Relaxed structures from a DFT study of these cases:
- solid Zr(C13H14)Br2 (C13H14 has SMILES CC(C)(c1ccc[cH-]1)c1ccc[cH-]1); molecular crystal, 2 formula units per primitive cell
- gaseous Zr(C13H14)Br2 (C13H14 has SMILES CC(C)(c1ccc[cH-]1)c1ccc[cH-]1); 2 formula units per primitive cell

They can include metastable forms, forms that only their symmetry keeps from distorting, and reference structures, such as a clean host or a free molecule. Many lattices were held, and may come from another functional.

The crystal (Zr(C13H14)Br2), relaxed in rev-vdW-DF2 with the lattice free:
{"group": "P2_1/m", "cell": {"a": 7.268, "b": 8.714, "c": 10.415, "beta": 91.18}, "sites": [["Br", "2e", 0.1877, 0.25, 0.05], ["Br", "2e", 0.3247, 0.75, 0.1237], ["C", "2e", 0.0723, 0.75, 0.4779], ["C", "2e", 0.1366, 0.25, 0.5467], ["C", "2e", 0.2359, 0.25, 0.4184], ["C", "4f", 0.0976, 0.0606, 0.74], ["C", "4f", 0.1974, 0.1161, 0.6327], ["C", "4f", 0.2179, 0.5311, 0.818], ["C", "4f", 0.3822, 0.0623, 0.6492], ["C", "4f", 0.3929, 0.5302, 0.7624], ["H", "2e", 0.1499, 0.75, 0.3882], ["H", "2e", 0.3868, 0.25, 0.4302], ["H", "4f", 0.0457, 0.5854, 0.2388], ["H", "4f", 0.1127, 0.6477, 0.5338], ["H", "4f", 0.181, 0.5885, 0.9065], ["H", "4f", 0.1962, 0.1479, 0.3619], ["H", "4f", 0.484, 0.0862, 0.1989], ["H", "4f", 0.4971, 0.0892, 0.5875], ["Zr", "2e", 0.3246, 0.25, 0.8216]]}

A free molecule (2 Br, 13 C, 14 H and 1 Zr atoms), relaxed in rev-vdW-DF2:
30
pbc="F F F"
H -0.629 -2.137 -2.523
H -0.977 -3.052 -1.029
H -1.871 -1.56 -1.392
H 1.463 -3.001 -0.429
H 1.811 -2.085 -1.924
H 2.363 -1.471 -0.351
H -2.167 0.229 3.146
H 0.451 0.284 3.789
H -1.023 3.237 -1.766
H 1.595 3.292 -1.122
H -2.398 -0.786 0.673
H 1.842 -0.696 1.715
H -1.84 0.682 -1.723
H 2.4 0.771 -0.681
Br -2.433 2.768 1.129
Br 1.521 2.851 2.101
C -0.886 -2.042 -1.457
C 1.541 -1.991 -0.861
C 0.204 -1.256 -0.722
C -1.345 -0.132 2.533
C 0.022 -0.103 2.869
C -0.391 2.377 -1.562
C 0.975 2.406 -1.226
C -1.465 -0.672 1.22
C 0.758 -0.625 1.766
C -0.822 1.018 -1.54
C 1.401 1.065 -0.994
C -0.162 -1.011 0.745
C 0.295 0.191 -1.217
Zr -0.235 1.449 0.833
